Relaxed structures: amorphous W66B34

A learned potential made each cell by melting and quenching, and DFT then relaxed it at 0 K.

A cell of the glass, with its volume free (34 B and 66 W atoms), relaxed in r2SCAN:
100
Lattice="10.8389 0 0 0 10.8389 0 0 0 10.8389" pbc="T T T"
B 5.142 7.396 0
W 2.536 10.674 0.025
W 7.191 8.586 0.346
W 6.733 5.693 0.447
W 2.937 7.845 0.355
B 9.442 7.986 0.402
W 2.189 4.99 0.467
W 0.572 9.085 0.608
B 5.836 1.53 0.848
B 8.936 1.405 1.13
W 2.258 2.267 1.052
B 8.84 5.039 1.133
B 4.061 6.218 1.089
W 0.051 6.37 1.117
W 10.419 3.144 1.264
W 4.96 10.201 1.256
W 9.233 9.991 1.627
W 7.361 3.053 1.697
W 4.619 4.357 1.98
W 7.106 0.449 2.335
B 3.097 0.551 2.325
W 5.315 7.544 2.286
W 8.588 7.266 2.445
W 0.806 0.444 2.486
B 6.994 8.982 2.617
W 2.774 9.202 2.797
W 4.72 1.913 2.854
W 1.418 4.109 2.891
W 2.732 6.513 3.021
W 7.037 5.328 3.093
B 2.268 2.036 3.34
W 9.618 4.595 3.268
B 0.053 6.339 3.279
W 9.182 1.646 3.489
W 0.195 8.489 3.491
B 4.879 5.812 3.824
W 5.343 9.948 3.939
B 7.773 3.434 3.96
B 4.229 7.991 4.329
W 8.311 9.562 4.332
B 10.252 10.636 4.258
B 1.142 10.192 4.59
W 6.521 7.317 4.743
W 3.121 0.483 4.792
W 6.826 1.569 4.861
B 4.708 2.144 4.99
W 2.934 3.537 5.013
W 1.145 5.759 5.132
W 9.386 6.919 5.127
W 0.613 1.64 5.161
W 5.81 4.115 5.155
W 2.289 8.454 5.572
W 9.134 3.704 5.734
W 3.826 6.153 5.73
B 6.717 10.33 5.791
B 5.088 0.337 5.937
B 0.729 3.757 6.113
W 8.797 0.729 6.272
W 10.397 9.419 6.324
B 1.575 10.493 6.309
W 4.974 8.882 6.426
B 0.39 7.435 6.525
B 1.897 2.657 6.816
B 5.798 6.848 6.819
W 7.746 8.682 6.928
W 7.838 5.827 6.976
W 4.455 2.238 7.148
B 1.89 6.694 7.062
B 1.544 1.073 7.194
W 10.63 5.451 7.4
W 7.388 2.953 7.541
B 9.659 7.497 7.635
W 5.293 4.794 7.651
W 3.423 10.61 7.716
W 6.368 0.379 7.809
W 10.498 2.424 7.829
W 2.369 4.587 7.781
B 9.825 0.134 8.113
W 3.713 7.339 8.202
B 9 4.346 8.363
B 8.541 1.216 8.557
W 0.945 10.21 8.591
W 6.448 7.23 8.942
B 3.988 3.424 8.957
B 7.302 4.836 9.027
B 7.092 9.401 9.003
W 2.087 2.129 9.082
W 0.964 7.284 9.092
B 2.588 8.98 9.284
W 9.328 9.107 9.374
W 4.903 9.407 9.554
W 0.098 4.323 9.785
W 8.984 6.247 9.816
W 4.483 1.244 9.93
W 4.331 5.431 9.932
W 8.647 2.952 10.072
W 5.966 3.321 10.204
W 7.369 0.451 10.41
W 10.484 0.885 10.364
B 3.7 3.34 10.689

A cell of the glass, with its volume free (34 B and 66 W atoms), relaxed in r2SCAN:
100
Lattice="10.8672 0 0 0 10.8672 0 0 0 10.8672" pbc="T T T"
W 9.732 3.138 0.389
B 7.126 9.766 0.356
B 1.742 0.895 0.62
W 1.849 6.58 0.628
W 8.798 0.311 0.691
B 8.22 6.979 0.723
W 7.695 4.908 0.959
B 2.647 4.463 1.099
W 1.117 9.672 1.06
B 0.025 0.905 1.376
W 4.852 5.767 1.37
W 10.322 7.694 1.393
W 3.878 8.516 1.493
W 7.243 2.285 1.574
W 3.574 0.424 1.755
B 6.856 6.804 1.776
W 1.508 2.646 1.934
W 4.277 2.982 1.962
W 0.221 4.933 2.081
W 8.004 8.758 2.139
W 5.874 10.194 2.126
B 6.093 4.098 2.274
B 9.041 3.987 2.408
B 3.847 6.781 2.998
W 1.655 7.806 3.014
W 10.039 10.004 3.031
W 9.908 2.073 3.126
W 8.705 6.186 3.104
W 1.459 0.299 3.286
B 5.079 1.215 3.265
W 2.577 4.978 3.287
B 5.877 2.686 3.466
W 7.617 0.787 3.629
W 5.894 7.547 3.627
B 10.171 7.792 3.665
B 9.884 4.362 3.918
W 7.663 3.718 4.141
W 5.039 4.79 4.168
B 6.327 9.719 4.271
W 3.955 9.948 4.375
W 3.169 2.283 4.501
B 7.127 5.858 4.548
W 0.741 3.235 4.914
W 0.391 6.087 4.936
W 3.421 7.355 5.093
W 0.607 8.78 5.23
W 8.537 7.706 5.337
W 10.422 0.483 5.393
B 1.955 10.747 5.385
W 5.839 1.998 5.616
B 6.187 8.63 5.67
W 7.931 10.345 5.759
B 5.599 10.449 5.785
W 9.097 4.974 5.993
B 1.472 1.376 6.147
W 2.94 4.86 6.059
B 2.639 9.321 6.163
W 8.617 2.129 6.309
W 5.897 6.317 6.405
B 5.225 4.029 6.469
B 9.791 9.399 6.522
B 3.902 2.887 6.6
W 3.649 0.552 6.806
B 0.035 1.52 7.343
B 7.936 6.331 7.327
B 3.893 6.675 7.293
W 1.822 7.48 7.28
W 4.531 8.912 7.29
W 0.661 5.052 7.548
W 1.164 10.382 7.627
W 7.109 4.001 7.717
W 9.942 7.416 7.683
W 6.531 0.228 7.786
W 7.344 8.482 7.832
W 1.978 2.621 7.895
B 9.01 5.353 8.284
W 9.397 10.696 8.346
W 9.885 3.227 8.394
W 4.138 4.701 8.427
B 5.394 7.22 8.433
W 4.95 2.208 8.461
B 4.674 10.702 8.774
B 1.154 6.411 9.242
W 7.838 1.935 9.486
W 7.097 6.284 9.474
W 3.476 7.144 9.517
W 0.677 8.584 9.607
B 8.281 4.255 9.716
B 7.522 10.424 9.676
W 2.825 10.715 9.769
W 0.296 1.273 9.87
W 5.56 8.957 9.922
W 8.73 8.542 10.146
W 1.184 4.224 10.167
W 9.981 5.938 10.193
W 3.122 2.504 10.498
W 5.695 3.786 10.537
B 3.498 5.032 10.531
W 5.669 0.81 10.677
B 2.581 8.698 10.674

A cell of the glass, with its volume free (34 B and 66 W atoms), relaxed in r2SCAN:
100
Lattice="10.8328 0 0 0 10.8328 0 0 0 10.8328" pbc="T T T"
W 0.845 2.929 0.013
W 4.512 0.505 0.056
B 2.253 1.057 0.225
W 1.98 9.623 0.431
B 7.745 0.719 0.611
W 3.431 6.758 0.711
W 6.246 2.656 0.755
W 3.488 3.114 0.757
W 7.661 4.936 0.786
W 0.752 7.172 0.935
B 5.138 8.792 1.016
B 5.207 4.816 1.07
W 10.353 4.943 1.219
B 1.821 4.973 1.186
W 8.467 7.521 1.245
W 0.33 0.493 1.755
B 10.242 2.674 1.886
B 10.563 8.956 1.864
B 6.642 8.876 2.02
W 5.941 0.162 2.186
W 5.743 6.767 2.228
W 8.136 2.027 2.445
W 8.636 10.096 2.43
W 2.924 0.669 2.628
W 1.425 3.167 2.75
W 3.622 4.88 2.72
B 7.925 6.03 2.887
W 6.401 4.274 3.143
W 1.78 8.785 3.05
B 5.85 2.136 3.216
B 3.356 7.005 3.243
W 4.475 8.982 3.233
W 9.493 4.196 3.55
W 9.818 7.349 3.506
B 10.606 9.699 3.515
W 1.207 5.889 3.687
W 7.296 8.131 4.03
B 1.108 10.816 3.953
W 10.173 1.589 4.098
B 7.981 0.6 4.33
W 4.302 3.226 4.592
B 2.17 4.04 4.699
W 4.911 0.726 4.766
W 5.111 6.301 4.767
B 0.487 3.641 4.943
B 3.045 5.399 4.962
W 1.977 1.793 5.118
W 7.339 2.599 5.092
W 7.789 5.579 5.141
B 10.215 5.745 5.132
W 9.118 9.752 5.208
W 0.581 8.334 5.447
W 2.964 7.46 5.618
W 2.705 10.139 5.595
B 5.904 4.36 5.699
W 5.284 9.093 5.668
B 8.964 1.163 5.9
B 6.663 7.355 6.096
B 7.472 8.899 6.35
W 9.55 3.878 6.413
W 0.139 0.262 6.567
W 6.974 0.261 6.55
W 9.089 7.263 6.625
W 1.015 5.626 6.659
B 3.416 2.066 6.783
B 7.273 4.029 6.82
W 3.47 4.464 6.957
W 5.51 2.696 7.298
B 3.825 8.776 7.331
B 10.503 9.052 7.267
B 2.144 0.86 7.385
W 5.993 5.781 7.527
W 1.019 2.982 7.572
B 8.259 5.323 7.603
W 4.366 0.142 7.787
W 9.21 1.754 8.053
W 6.144 8.445 8.09
W 1.807 9.372 8.171
W 8.732 9.687 8.231
W 3.495 6.771 8.375
W 0.224 7.314 8.611
W 3.019 2.32 9.067
W 7.273 3.932 9.107
W 9.978 4.671 9.077
W 6.939 1.115 9.278
W 8.189 6.973 9.252
B 5.718 10.25 9.254
B 2.705 0.099 9.526
W 0.391 0.634 9.493
B 5.223 2.427 9.618
W 4.609 4.541 9.624
W 1.897 5.059 9.623
W 4.087 8.888 9.774
B 2.049 7.644 9.894
B 8.93 0.279 10.049
W 5.859 6.741 10.39
B 9.87 6.591 10.505
W 10.051 9.169 10.544
W 9.07 2.47 10.704
W 7.095 9.48 10.686

A cell of the glass, with its volume free (34 B and 66 W atoms), relaxed in r2SCAN:
100
Lattice="10.8397 0 0 0 10.8397 0 0 0 10.8397" pbc="T T T"
B 6.683 2.497 0.252
B 2.59 0.901 0.454
W 0.348 1.474 0.628
W 8.797 3.016 0.57
W 8.361 8.139 0.798
W 1.627 5.692 0.92
W 9.861 5.673 0.91
B 5.012 5.843 1.115
W 5.941 9.672 1.085
W 2.479 3.092 1.239
B 0.218 3.772 1.155
W 10.251 9.849 1.267
W 3.38 7.611 1.37
W 7.318 5.593 1.646
W 5.307 3.619 1.84
W 2.034 9.923 1.902
W 6.689 1.251 2.073
B 7.874 10.026 2.114
W 4.081 0.769 2.195
B 10.25 2.818 2.351
W 9.24 0.929 2.667
B 8.911 7.038 2.68
W 5.736 7.483 2.733
W 0.328 7.732 2.716
B 4.144 9.37 2.701
B 1.921 6.417 3.046
W 3.666 5.218 3.078
B 9.347 5.423 3.052
W 1.095 1.255 3.171
W 0.898 4.365 3.195
W 7.873 3.527 3.266
B 5.973 5 3.453
B 0.159 9.901 3.509
W 3.234 2.573 3.922
W 8.82 8.994 3.861
W 5.998 10.035 3.975
B 5.24 1.353 4.146
B 9.894 2.558 4.147
W 3.064 7.989 4.126
B 9.851 6.869 4.309
W 7.588 6.128 4.39
W 3.441 10.623 4.72
W 7.557 1.339 4.765
B 6.646 8.082 4.83
W 5.518 3.471 5.046
W 10.215 0.469 5.138
W 9.607 4.647 5.108
W 1.127 6.145 5.225
W 4.915 6.287 5.168
B 1.729 1.036 5.293
B 3.087 4.415 5.314
W 0.854 3.076 5.541
W 0.319 8.784 5.696
B 6.721 7.094 6.379
W 9.121 7.227 6.356
W 5.244 8.832 6.426
W 7.826 9.681 6.359
W 5.487 0.861 6.493
B 4.37 4.671 6.526
B 6.962 2.622 6.641
W 3.085 2.154 6.681
W 2.768 7.77 6.775
W 9.281 2.682 6.936
W 7.157 4.875 6.997
B 7.657 0.962 7.127
B 0.118 4.491 7.222
B 9.374 5.159 7.195
B 9.26 0.275 7.294
W 0.686 0.448 7.371
W 2.371 4.878 7.616
W 3.186 10.243 7.706
B 0.89 2.898 7.765
B 1.079 9.023 7.919
W 4.935 6.347 7.96
W 4.931 3.389 8.144
W 0.141 6.662 8.1
B 4.403 1.144 8.508
W 7.496 7.433 8.535
B 4.637 8.601 8.571
W 6.231 10.271 8.665
W 7.173 2.251 8.916
W 9.511 9.406 8.911
W 9.997 1.616 9.183
W 2.334 1.926 9.239
W 8.942 4.632 9.199
W 2.773 7.693 9.441
B 1.603 5.873 9.575
W 0.61 3.964 9.827
B 9.415 6.92 9.8
W 1.288 10.283 9.914
B 7.397 9.143 10.015
W 6.363 4.625 10.103
W 3.648 4.967 10.212
W 3.989 10.251 10.192
B 7.941 6.232 10.429
W 5.628 7.467 10.475
B 6.21 0.765 10.595
W 4.575 2.177 10.591
W 0.413 7.874 10.645
W 8.312 0.223 10.797

A cell of the glass, with its volume free (34 B and 66 W atoms), relaxed in r2SCAN:
100
Lattice="10.8291 0 0 0 10.8291 0 0 0 10.8291" pbc="T T T"
W 8.311 2.406 0.165
W 10.277 9.026 0.296
B 7.428 4.621 0.354
B 6.424 0.879 0.548
W 2.341 10.131 0.638
B 2.84 7.83 0.746
W 0.173 1.178 0.931
W 5.571 3.155 0.877
W 8.701 6.608 1.016
W 3.055 2.194 1.147
W 0.802 6.238 1.076
B 3.547 4.41 1.23
B 4.614 7.388 1.295
W 6.688 8.402 1.382
W 8.509 10.708 1.378
W 10.359 3.896 1.579
B 1.491 8.344 1.729
W 4.9 10.645 1.934
B 1.882 4.163 2.063
W 5.804 5.606 2.076
B 10.619 7.808 2.205
B 9.211 2.014 2.285
W 3.063 6.298 2.511
W 7.929 4.058 2.568
W 6.942 1.517 2.708
B 4.751 2.034 2.743
W 0.543 10.071 2.836
B 2.927 9.423 3.008
W 8.918 8.743 3.102
W 2.806 0.884 3.32
W 0.672 2.289 3.315
B 7.148 7.204 3.322
B 5.898 3.441 3.42
W 3.71 3.884 3.481
W 9.545 6.041 3.459
W 4.744 7.91 3.619
W 1.355 7.694 3.935
W 6.59 9.826 3.941
B 9.765 3.791 3.962
W 9.228 0.541 4.087
W 1.015 4.976 4.066
B 4.287 10.099 4.06
W 6.491 5.463 4.77
B 0.448 0.425 4.868
B 7.201 0.94 4.924
W 4.984 1.376 4.962
W 7.763 2.971 5.032
B 8.392 9.657 5.236
W 2.344 10.03 5.247
W 8.311 7.407 5.433
B 1.726 1.421 5.463
W 3.743 6.218 5.506
B 10.817 6.741 5.494
W 10.488 9.165 5.606
W 10.477 2.482 5.706
W 2.426 3.465 5.736
B 5.717 7.484 5.827
W 9.402 4.935 5.976
B 6.436 10.774 6.008
B 1.254 5.504 6.222
W 4.667 9.471 6.224
W 5.048 3.802 6.633
B 7.362 4.205 6.83
W 1.826 7.929 6.773
W 8.521 0.486 6.943
W 7.097 8.997 7.139
W 3.219 1.442 7.232
W 0.61 0.398 7.266
W 6.581 6.205 7.502
W 5.823 1.068 7.782
W 10.606 6.424 7.802
W 9.097 2.953 8.01
W 0.769 3.683 8.021
W 2.631 5.455 8.002
B 8.53 5.325 8.086
W 4.382 7.496 8.051
W 10.048 9.012 8.305
W 2.913 9.957 8.371
B 5.29 9.724 8.534
B 4.878 5.222 8.594
B 7.69 1.522 8.881
W 6.788 3.887 9.03
B 6.286 8.179 9.096
W 3.978 3.201 9.201
W 8.325 7.413 9.352
W 9.76 0.609 9.465
W 1.715 7.915 9.548
W 1.769 1.407 9.554
B 0.931 5.744 9.599
B 0.878 10.102 9.581
W 7.321 10.223 9.747
B 6.269 1.869 9.886
W 9.624 4.834 9.985
W 4.488 0.614 10.113
B 10.515 2.716 10.061
B 10.469 7.003 10.052
W 6.05 6.242 10.315
W 3.517 5.992 10.513
W 4.569 8.799 10.453
W 1.609 3.892 10.575

A cell of the glass, with its volume free (34 B and 66 W atoms), relaxed in r2SCAN:
100
Lattice="10.8475 0 0 0 10.8475 0 0 0 10.8475" pbc="T T T"
W 6.771 3.924 0.015
W 8.008 8.621 0.013
B 10.403 2.133 0.373
W 4.996 9.227 0.38
B 1.699 5.139 0.741
W 1.771 2.833 0.772
W 10.09 4.608 0.874
W 3.135 7.235 1.083
W 10.151 10.395 1.203
W 8.283 2.007 1.32
W 2.129 9.848 1.296
B 4.61 0.322 1.536
W 4.601 2.661 1.475
W 8.133 6.366 1.479
W 0.084 7.519 1.514
B 3.164 4.819 1.843
B 6.631 3.313 2.078
W 6.851 10.599 2.055
W 5.496 5.212 2.226
W 6.062 7.869 2.317
W 10.731 2.08 2.652
B 0.842 0.021 2.815
W 2.705 1.203 2.871
W 1.05 4.732 2.882
W 8.803 8.831 2.898
B 4.932 0.962 3.077
B 2.256 8.372 3.056
W 8.285 4.169 3.2
W 4.272 9.582 3.168
B 1.355 6.934 3.311
W 3.729 6.639 3.639
B 10.216 10.622 3.639
B 2.115 9.986 3.692
W 8.476 1.081 3.844
W 3.351 3.81 3.788
W 9.939 6.405 3.795
W 5.959 2.789 4.008
B 6.2 0.567 4.102
B 1.383 2.689 4.195
W 6.865 6.681 4.427
W 0.398 8.652 4.529
B 5.206 4.928 4.631
W 6.812 9.454 4.742
B 5.073 8.069 4.794
W 10.23 3.739 4.865
B 8.805 8.014 4.975
B 2.807 2.03 5.055
B 8.095 2.819 5.075
W 1.072 0.578 5.193
W 4.288 0.403 5.406
W 1.773 5.982 5.358
W 2.983 8.811 5.428
W 9.198 10.14 5.709
B 10.691 7.192 6.049
W 6.875 4.37 6.114
W 6.966 1.156 6.18
W 8.718 6.09 6.197
W 4.137 3.497 6.274
W 4.494 6.393 6.336
W 1.468 3.286 6.387
B 7.95 8.261 6.475
B 2.876 1.51 6.804
W 9.917 2.044 6.863
W 5.333 9.138 7.003
B 5.937 2.89 7.244
B 9.022 4.124 7.314
W 0.045 5.391 7.338
W 1.502 7.805 7.396
B 8.578 0.584 7.567
B 1.155 1.37 7.654
W 10.712 10.307 7.808
W 6.715 6.933 7.922
W 2.674 10.336 7.889
W 2.688 5.221 8.008
W 4.926 1.219 8.061
W 9.659 7.733 8.313
W 7.855 9.554 8.313
B 7.096 0.733 8.475
W 7.666 2.862 8.488
W 5.427 4.629 8.544
W 2.751 2.635 8.825
W 3.809 7.539 9.014
W 10.813 3.323 9.075
B 4.585 9.921 9.115
W 8.542 5.414 9.285
B 5.961 8.658 9.278
W 9.03 0.905 9.758
W 0.811 6.204 9.828
B 9.798 9.668 9.808
W 0.868 0.692 9.933
B 4.854 2.753 10.028
B 1.799 4.295 9.967
W 1.02 8.756 9.976
B 3.067 9.449 10.069
B 8.94 3.188 10.367
W 3.53 0.754 10.548
W 6.244 0.88 10.48
W 3.848 4.834 10.577
W 5.936 6.645 10.581
B 9.64 6.837 10.628
